Relaxed surfaces of Sr2Ti2O5 (P4/mmm)

Miller indices refer to the conventional cell with roughly a = 3.9 Å, c = 7.6 Å. A slab's termination, or an adsorbate's site, needn't be the most stable one. Unless it was free, the lattice is the bulk crystal's, which may come from another functional.

A (101) slab (30 O, 12 Sr and 12 Ti atoms), relaxed in r2SCAN:
54
Lattice="3.9217 0 0 0 17.1674 0 0 0 25.8654" pbc="T T F"
Sr 0 6.915 7.994
O 0 12.52 8.295
O 0 4.154 8.358
O 1.961 8.567 8.62
Ti 1.961 12.812 8.626
Ti 1.961 4.239 8.661
O 1.961 0.238 8.875
O 1.961 5.917 9.346
Sr 0 1.542 9.363
Sr 0 10.176 9.415
O 1.961 14.368 9.627
O 1.961 3.084 10.139
O 1.961 11.665 10.152
Ti 1.961 16.2 10.158
O 0 7.728 10.397
Ti 1.961 7.751 10.385
O 0 16.325 10.492
Sr 0 13.7 11.218
Sr 0 5.09 11.362
O 0 2.296 11.903
O 0 10.877 11.948
Ti 1.961 10.911 11.95
Ti 1.961 2.403 12.059
O 1.961 6.801 12.112
O 1.961 15.404 12.232
O 1.961 4.112 12.888
Sr 0 8.398 12.934
Sr 0 16.981 12.933
O 1.961 12.683 12.979
O 1.961 1.391 13.635
O 1.961 9.994 13.756
Ti 1.961 14.393 13.807
O 0 5.918 13.92
Ti 1.961 5.885 13.917
O 0 14.499 13.964
Sr 0 11.706 14.505
Sr 0 3.095 14.648
O 0 0.47 15.374
Ti 1.961 9.044 15.483
O 0 9.068 15.47
Ti 1.961 0.595 15.708
O 1.961 5.13 15.715
O 1.961 13.711 15.728
O 1.961 2.427 16.239
Sr 0 6.619 16.452
O 1.961 10.878 16.524
Sr 0 15.254 16.504
O 1.961 16.558 16.991
Ti 1.961 3.983 17.241
O 1.961 8.228 17.248
Ti 1.961 12.557 17.206
O 0 12.642 17.509
O 0 4.275 17.572
Sr 0 9.88 17.873

A (205) slab (50 O, 20 Sr and 20 Ti atoms, net moment 2.3 μB), relaxed in r2SCAN with the first 33 atoms held:
90
Lattice="3.9217 0 0 0 24.8535 0 0 0 28.2376" pbc="T T F"
Sr 0 4.692 12.104
O 1.961 17.118 12.104
Ti 1.961 7.434 12.434
O 0 7.5 12.519
O 1.961 19.927 12.519
Sr 0 10.131 12.706
O 1.961 0.336 12.893
O 0 12.762 12.893
Ti 1.961 12.829 12.979
O 1.961 3.144 13.309
Sr 0 15.571 13.309
Ti 1.961 18.314 13.639
O 1.961 5.953 13.724
O 0 18.38 13.724
Sr 0 21.011 13.911
O 1.961 11.215 14.098
O 0 23.642 14.098
Ti 1.961 23.709 14.184
Sr 0 1.597 14.513
O 1.961 14.024 14.513
Ti 1.961 4.34 14.843
O 0 4.406 14.929
O 1.961 16.833 14.929
Sr 0 7.037 15.116
O 0 9.668 15.303
O 1.961 22.095 15.303
Ti 1.961 9.735 15.388
O 1.961 0.05 15.718
Sr 0 12.477 15.718
Ti 1.961 15.219 16.048
O 1.961 2.859 16.134
O 0 15.286 16.134
Sr 0 17.917 16.321
O 0 19.265 7.901
O 1.961 1.387 8.009
Ti 1.961 18.986 8.265
Sr 0 21.855 8.785
Ti 1.961 24.658 8.839
Sr 0 2.336 8.955
O 0 24.516 8.995
O 0 5.084 9.174
O 1.961 12.319 9.233
Ti 1.961 5.078 9.449
O 1.961 17.581 9.397
O 1.961 20.333 9.562
Sr 0 7.963 9.945
Ti 1.961 10.738 10.047
O 1.961 22.995 10.072
O 0 10.554 10.172
Sr 0 13.255 10.233
O 1.961 3.457 10.441
O 0 15.874 10.464
Ti 1.961 16.013 10.619
O 1.961 6.383 10.753
Sr 0 18.645 10.918
O 1.961 9.04 11.266
O 0 21.444 11.318
Ti 1.961 21.412 11.268
Sr 0 24.102 11.521
O 0 1.911 11.656
O 1.961 14.348 11.691
Ti 1.961 1.954 11.77
O 1.961 8.096 16.318
O 0 20.584 16.499
Ti 1.961 20.562 16.616
Sr 0 23.277 16.797
O 1.961 10.928 16.986
Ti 1.961 1.27 17.239
O 0 1.34 17.48
O 1.961 13.832 17.46
O 1.961 18.933 17.536
O 0 6.703 17.554
Sr 0 4.108 17.705
Ti 1.961 6.792 17.985
Sr 0 9.264 18.1
O 1.961 21.691 18.22
Ti 1.961 12.192 18.376
O 1.961 5.102 18.603
O 1.961 24.582 18.581
O 0 12.122 18.707
O 0 17.542 18.774
Sr 0 14.988 18.955
O 1.961 8.195 19.079
Ti 1.961 17.637 19.215
Sr 0 20.128 19.318
Ti 1.961 23.02 19.581
Sr 0 0.688 19.918
O 1.961 15.947 19.857
O 0 22.942 19.869
O 1.961 19.04 20.298

A (203) slab (40 O, 16 Sr and 16 Ti atoms, net moment 0.1 μB), relaxed in r2SCAN with the first 28 atoms held:
72
Lattice="3.9217 0 0 0 19.2774 0 0 0 28.4265" pbc="T T F"
Sr 0 13.86 11.883
Ti 1.961 11.18 12.294
O 1.961 1.627 12.36
O 0 11.266 12.36
Sr 0 8.442 12.66
O 1.961 18.081 12.66
O 0 5.618 12.96
Ti 1.961 5.704 13.026
O 1.961 15.257 12.96
Sr 0 3.024 13.437
Ti 1.961 0.344 13.847
O 0 0.43 13.913
O 1.961 10.069 13.913
O 1.961 7.245 14.213
Sr 0 16.884 14.213
O 1.961 4.422 14.513
O 0 14.06 14.513
Ti 1.961 14.146 14.579
Sr 0 11.466 14.99
Ti 1.961 8.786 15.4
O 0 8.872 15.467
O 1.961 18.511 15.467
Sr 0 6.049 15.767
O 1.961 15.687 15.767
O 0 3.225 16.067
Ti 1.961 3.311 16.133
O 1.961 12.864 16.067
Sr 0 0.631 16.543
O 1.961 14.918 8.013
O 0 18.923 8.153
Sr 0 2.419 8.251
O 1.961 11.796 8.312
Ti 1.961 18.958 8.446
Sr 0 16.078 8.643
Ti 1.961 13.418 9.028
O 1.961 3.988 9.232
O 0 13.62 9.425
O 1.961 1.185 9.528
Sr 0 11.005 9.558
O 0 8.04 9.675
O 1.961 17.591 9.785
Ti 1.961 8.095 9.989
Sr 0 5.361 10.327
O 0 2.806 10.797
Ti 1.961 2.801 10.752
O 1.961 9.667 11.013
O 1.961 12.543 10.962
Sr 0 0.025 11.194
O 1.961 6.76 11.331
O 0 16.436 11.346
Ti 1.961 16.579 11.475
Ti 1.961 17.217 16.978
O 1.961 7.692 17.058
O 0 17.309 17.062
Sr 0 14.374 17.233
O 1.961 4.774 17.48
O 0 11.623 17.517
O 1.961 2.066 17.668
Ti 1.961 11.717 17.853
Sr 0 9.128 18.172
Ti 1.961 6.357 18.434
O 1.961 16.114 18.635
Sr 0 3.433 18.674
O 0 6.433 18.696
O 1.961 13.384 18.776
O 1.961 10.267 18.879
O 0 0.884 19.105
Ti 1.961 0.742 19.281
Sr 0 17.536 19.78
Ti 1.961 14.779 19.938
O 0 14.989 20.342
O 1.961 18.703 20.475

A (001) slab (10 O, 4 Sr and 4 Ti atoms, net moment 0.5 μB), relaxed in r2SCAN with the first 9 atoms held:
18
Lattice="3.9217 0 0 0 3.9217 0 0 0 28.9068" pbc="T T F"
Sr 0 0 11.518
O 1.961 1.961 11.518
Ti 1.961 1.961 13.463
O 1.961 0 13.571
O 0 1.961 13.571
Sr 0 0 15.335
O 1.961 0 17.1
O 0 1.961 17.1
Ti 1.961 1.961 17.208
Sr 0 0 7.742
O 1.961 0 9.427
O 0 1.961 9.427
Ti 1.961 1.961 9.578
O 1.961 1.961 19.144
Sr 0 0 19.33
Ti 1.961 1.961 21.008
O 1.961 0 21.063
O 0 1.961 21.063

A (103) slab (50 O, 20 Sr and 20 Ti atoms, net moment 5.3 μB), relaxed in r2SCAN with the first 34 atoms held:
90
Lattice="3.9217 0 0 0 28.0513 0 0 0 26.0748" pbc="T T F"
O 1.961 3.039 11.315
O 1.961 17.064 11.315
Ti 1.961 10.15 11.467
Ti 1.961 24.176 11.467
O 0 10.209 11.558
O 0 24.235 11.558
O 1.961 5.802 11.97
Sr 0 12.814 11.97
O 1.961 19.827 11.97
Sr 0 26.84 11.97
O 0 1.394 12.382
O 0 15.42 12.382
Ti 1.961 1.453 12.473
Ti 1.961 15.479 12.473
O 1.961 8.564 12.625
O 1.961 22.59 12.625
Sr 0 4.157 13.037
Sr 0 18.182 13.037
O 1.961 13.775 13.45
O 1.961 27.8 13.45
Ti 1.961 6.86 13.602
Ti 1.961 20.886 13.602
O 0 6.92 13.693
O 0 20.945 13.693
O 1.961 2.512 14.105
Sr 0 9.525 14.105
O 1.961 16.538 14.105
Sr 0 23.55 14.105
O 0 12.13 14.517
O 0 26.156 14.517
Ti 1.961 12.189 14.608
Ti 1.961 26.215 14.608
O 1.961 5.275 14.76
O 1.961 19.3 14.76
Sr 0 5.519 7.736
O 1.961 26.02 7.94
O 0 22.28 8
O 0 8.067 8.075
Ti 1.961 8.024 8.278
Ti 1.961 21.979 8.329
O 1.961 1.004 8.654
O 1.961 15.262 8.695
Sr 0 24.84 8.799
Sr 0 10.831 9.024
O 1.961 6.321 9.119
Ti 1.961 27.324 9.141
O 1.961 20.462 9.31
Ti 1.961 13.615 9.357
O 0 13.414 9.47
Sr 0 1.919 9.635
O 0 27.387 9.583
O 1.961 9.172 9.765
Sr 0 16.116 9.77
O 1.961 23.176 9.803
O 0 4.67 10.132
O 0 18.69 10.247
Ti 1.961 4.714 10.355
O 1.961 11.815 10.427
Ti 1.961 18.844 10.399
O 1.961 25.916 10.734
Sr 0 21.493 10.92
Sr 0 7.456 11.006
Sr 0 0.811 15.069
Sr 0 14.937 15.158
O 1.961 24.479 15.387
O 1.961 10.524 15.621
Ti 1.961 3.579 15.717
Ti 1.961 17.542 15.677
O 0 17.681 15.826
O 0 3.635 15.957
O 1.961 13.149 16.337
O 1.961 27.181 16.293
Sr 0 6.282 16.362
Sr 0 20.352 16.371
O 0 22.945 16.485
O 0 8.952 16.596
Ti 1.961 8.788 16.752
O 1.961 15.901 16.769
O 1.961 1.941 16.92
Ti 1.961 22.985 16.922
Sr 0 11.568 17.024
Sr 0 25.446 17.237
O 1.961 7.154 17.438
O 1.961 21.236 17.38
Ti 1.961 0.293 17.806
Ti 1.961 14.387 17.771
O 0 0.195 18.08
O 0 14.064 18.088
O 1.961 24.284 18.135
Sr 0 2.769 18.348

A (101) slab (30 O, 12 Sr and 12 Ti atoms), relaxed in r2SCAN with the first 18 atoms held:
54
Lattice="3.9217 0 0 0 17.1674 0 0 0 25.0595" pbc="T T F"
Sr 0 6.792 11.188
Sr 0 15.376 11.188
O 0 4.069 11.994
Ti 1.961 4.166 12.044
O 0 12.653 11.994
Ti 1.961 12.749 12.044
O 1.961 0.035 12.127
O 1.961 8.619 12.127
Sr 0 1.604 12.933
O 1.961 5.896 12.933
Sr 0 10.188 12.933
O 1.961 14.48 12.933
O 1.961 3.173 13.739
O 1.961 11.757 13.739
Ti 1.961 7.626 13.821
Ti 1.961 16.21 13.821
O 0 7.723 13.871
O 0 16.307 13.871
Sr 0 0.153 7.941
Sr 0 8.737 7.941
O 0 5.917 8.359
O 0 14.5 8.359
O 1.961 1.812 8.618
Ti 1.961 6.03 8.591
O 1.961 10.395 8.618
Ti 1.961 14.614 8.591
O 1.961 7.709 9.359
O 1.961 16.293 9.359
Sr 0 3.384 9.469
Sr 0 11.967 9.469
O 1.961 4.938 10.179
O 1.961 13.522 10.179
Ti 1.961 0.921 10.346
Ti 1.961 9.505 10.346
O 0 0.931 10.37
O 0 9.514 10.37
Sr 0 4.874 14.615
Sr 0 13.458 14.615
O 0 2.266 15.388
O 0 10.849 15.388
Ti 1.961 2.415 15.71
O 1.961 6.908 15.669
Ti 1.961 10.998 15.71
O 1.961 15.492 15.669
O 1.961 4.223 16.302
O 1.961 12.807 16.303
Sr 0 8.48 16.489
Sr 0 17.064 16.488
O 1.961 1.178 16.973
O 1.961 9.761 16.973
Ti 1.961 5.815 17.198
Ti 1.961 14.399 17.198
O 0 6.1 17.549
O 0 14.684 17.549

A (112) slab (50 O, 20 Sr and 20 Ti atoms), relaxed in r2SCAN:
90
Lattice="5.5461 0 0 0 18.8743 0 0 0 26.661" pbc="T T F"
Ti 0 6.024 8.008
Ti 0 15.461 8.008
O 1.429 5.02 8.43
O 4.117 5.02 8.43
O 1.429 14.457 8.43
O 4.117 14.457 8.43
Sr 0 2.875 8.819
Sr 0 12.312 8.819
O 0 7.596 8.926
O 0 17.033 8.926
O 1.355 0.847 9.086
O 4.192 0.847 9.086
Sr 2.773 8.214 9.058
O 1.355 10.285 9.086
O 4.192 10.285 9.086
Sr 2.773 17.651 9.058
Ti 2.773 4.674 9.903
Ti 0 9.418 9.906
Ti 2.773 14.111 9.902
Ti 0 18.855 9.906
O 1.397 3.709 10.857
O 4.149 3.709 10.857
O 2.773 6.17 10.905
O 1.397 13.146 10.857
O 4.149 13.146 10.857
O 2.773 15.607 10.904
Sr 2.773 1.479 11.086
Sr 2.773 10.916 11.086
O 1.394 8.589 11.215
O 4.152 8.589 11.215
O 1.394 18.026 11.215
O 4.152 18.026 11.215
Sr 0 6.313 11.323
Sr 0 15.75 11.323
Ti 0 3.006 12.117
Ti 0 12.443 12.117
Ti 2.773 7.862 12.337
Ti 2.773 17.3 12.337
O 1.4 2.142 13.227
O 4.146 2.142 13.227
O 1.4 11.58 13.227
O 4.146 11.58 13.227
O 0 4.548 13.331
Sr 2.773 4.548 13.331
Sr 0 9.267 13.331
O 0 13.985 13.331
Sr 2.773 13.985 13.331
Sr 0 18.704 13.331
O 1.4 6.954 13.434
O 4.146 6.954 13.434
O 1.4 16.391 13.434
O 4.146 16.391 13.434
Ti 2.773 1.234 14.324
Ti 2.773 10.671 14.324
Ti 0 6.09 14.544
Ti 0 15.527 14.544
Sr 0 2.783 15.338
Sr 0 12.22 15.338
O 1.394 0.507 15.446
O 4.152 0.507 15.446
O 1.394 9.944 15.446
O 4.152 9.944 15.446
Sr 2.773 7.617 15.575
Sr 2.773 17.054 15.575
O 2.773 2.926 15.756
O 1.397 5.387 15.804
O 4.149 5.387 15.804
O 2.773 12.364 15.757
O 1.397 14.824 15.804
O 4.149 14.824 15.804
Ti 2.773 4.422 16.758
Ti 0 9.115 16.755
Ti 2.773 13.859 16.759
Ti 0 18.552 16.755
Sr 2.773 0.882 17.603
O 1.355 8.249 17.575
O 4.192 8.249 17.575
Sr 2.773 10.319 17.603
O 1.355 17.686 17.575
O 4.192 17.686 17.575
O 0 1.5 17.735
O 0 10.937 17.735
Sr 0 6.221 17.842
Sr 0 15.658 17.842
O 1.429 4.076 18.231
O 4.117 4.076 18.231
O 1.429 13.513 18.231
O 4.117 13.513 18.231
Ti 0 3.072 18.653
Ti 0 12.51 18.653

A (001) slab with CO added as an adsorbate (1 C, 41 O, 16 Sr and 16 Ti atoms, net moment 4.1 μB), relaxed in RPBE with the first 58 atoms held:
74
Lattice="7.9602 0 0 0 7.9602 0 0 0 31.0357" pbc="T T F"
Sr 0 0 6.635
Sr 3.98 0 6.635
O 1.99 0 8.031
O 5.97 0 8.031
O 0 1.95 8.221
O 3.98 1.95 8.221
O 0 6.01 8.221
O 3.98 6.01 8.221
Ti 1.99 2.057 8.457
Ti 5.97 2.057 8.457
Ti 1.99 5.903 8.457
Ti 5.97 5.903 8.457
O 1.99 3.98 8.594
O 5.97 3.98 8.594
O 1.99 1.805 10.331
O 5.97 1.805 10.331
O 1.99 6.155 10.331
O 5.97 6.155 10.331
Sr 0 0 10.418
Sr 3.98 0 10.418
Sr 0 3.98 10.368
Sr 3.98 3.98 10.368
O 0 1.982 12.436
Ti 1.99 1.97 12.355
O 3.98 1.982 12.436
Ti 5.97 1.97 12.355
O 1.99 3.98 12.358
O 5.97 3.98 12.358
O 0 5.978 12.436
Ti 1.99 5.99 12.355
O 3.98 5.978 12.436
Ti 5.97 5.99 12.355
O 1.99 0 12.544
O 5.97 0 12.544
Sr 0 3.98 14.233
Sr 3.98 3.98 14.233
Sr 0 0 14.303
Sr 3.98 0 14.303
O 1.99 3.98 15.992
O 5.97 3.98 15.992
O 0 1.999 16.1
O 3.98 1.999 16.1
O 0 5.962 16.1
O 3.98 5.962 16.1
O 1.99 0 16.178
O 5.97 0 16.178
Ti 1.99 2.01 16.18
Ti 5.97 2.01 16.18
Ti 1.99 5.95 16.18
Ti 5.97 5.95 16.18
Sr 0 3.98 18.119
Sr 3.98 3.98 18.119
Sr 0 0 18.168
Sr 3.98 0 18.168
O 1.99 2.173 18.205
O 5.97 2.173 18.205
O 1.99 5.788 18.205
O 5.97 5.788 18.205
Ti 1.989 1.852 20.022
Ti 5.969 6.077 20.046
O 5.971 7.91 20.038
O 3.994 1.991 20.14
O 7.949 1.992 20.14
O 1.991 7.911 20.066
Ti 5.969 1.833 20.222
O 4.284 5.449 20.409
O 7.65 5.445 20.41
O 1.993 3.784 20.53
Ti 1.996 5.884 20.536
O 5.971 2.745 21.826
Sr 0.112 3.759 22.114
Sr 3.87 3.759 22.116
C 1.993 5.678 22.464
O 1.991 4.996 23.546

A (211) slab (60 O, 24 Sr and 24 Ti atoms), relaxed in r2SCAN:
108
Lattice="8.7692 0 0 1.7538 15.6686 0 0 0 25.656" pbc="T T F"
O 3.783 15.35 7.555
Sr 8.397 0.02 7.854
O 8.495 7.596 7.999
O 6.832 1.86 8.239
O 3.231 9.864 8.194
Ti 2.547 1.386 8.292
Ti 7.801 9.345 8.349
Sr 5.278 4.04 8.544
Sr 1.808 11.859 8.546
O 0.901 1.987 8.901
O 8.013 4.413 8.879
O 6.198 10.045 8.909
O 4.484 12.325 8.886
O 8.788 13.913 9.007
Ti 4.284 14.165 9.006
O 3.471 5.84 9.08
Ti 7.86 6.229 9.126
Sr 1.909 8.165 9.403
O 3.636 2.386 9.495
O 8.936 10.203 9.492
Ti 4.345 10.252 9.481
Ti 7.829 2.475 9.643
Sr 5.347 0.411 9.717
O 6.155 6.279 9.756
O 2.608 14.219 9.785
Sr 1.779 4.332 10.083
Sr 6.97 12.279 10.051
O 7.864 0.627 10.446
O 4.354 8.495 10.36
Ti 4.294 6.52 10.523
O 6.148 2.875 10.634
O 8.855 6.428 10.61
O 2.695 10.725 10.614
O 5.283 14.333 10.641
Ti 9.543 14.337 10.661
Sr 6.83 8.668 11.221
Sr 1.645 0.756 11.286
O 8.79 3.07 11.442
Ti 9.732 10.735 11.493
O 5.32 10.908 11.452
Ti 4.454 2.891 11.556
O 2.673 6.585 11.567
O 7.883 14.359 11.592
O 9.733 8.795 11.859
Sr 3.541 12.754 11.885
O 4.407 0.968 11.955
Sr 7.013 4.901 11.983
O 7.927 11.005 12.212
O 2.609 3.149 12.265
O 5.334 6.807 12.414
Ti 0.944 6.916 12.473
O 1.793 14.601 12.459
Ti 6.157 14.686 12.494
Sr 3.522 9.06 12.697
Sr 7.028 1.146 12.887
Ti 0.836 3.29 13.111
Ti 6.147 11.188 13.09
O 1.742 11.274 13.125
O 5.216 3.399 13.17
O 7.941 7.056 13.319
O 4.377 14.869 13.371
Sr 3.537 5.305 13.601
O 6.144 9.238 13.629
O 0.818 1.411 13.725
Sr 8.762 13.121 13.699
O 7.877 3.621 14.017
Ti 6.096 7.314 14.028
O 4.422 11.515 13.992
O 1.76 7.136 14.142
O 6.984 14.967 14.132
Ti 2.572 15.14 14.091
Sr 8.905 9.451 14.297
Sr 3.72 1.537 14.362
Ti 2.761 11.537 14.923
O 7.021 11.541 14.943
O 1.695 3.778 14.974
O 4.402 7.331 14.95
O 9.609 15.15 14.97
Ti 6.255 3.686 15.061
O 2.687 9.579 15.138
O 6.196 1.711 15.224
Sr 8.771 5.874 15.501
Sr 5.334 13.596 15.533
O 4.395 3.928 15.828
O 9.697 11.656 15.799
Ti 2.721 7.731 15.941
Sr 5.203 9.795 15.867
O 1.614 0.003 16.093
O 6.914 7.82 16.089
Ti 7.959 15.622 16.102
Sr 8.641 2.041 16.181
Ti 2.69 3.977 16.457
O 7.079 4.366 16.504
Ti 8.02 11.709 16.578
O 3.517 11.962 16.577
O 4.352 0.162 16.675
O 2.537 5.793 16.705
O 9.649 8.219 16.683
O 7.82 13.55 16.698
Sr 5.272 6.166 17.04
Sr 1.727 14.016 17.038
Ti 2.75 0.862 17.234
O 3.718 8.346 17.345
Ti 8.003 8.821 17.292
O 7.319 0.342 17.39
O 2.055 2.61 17.586
Sr 2.154 10.186 17.73
O 8.521 10.525 18.029
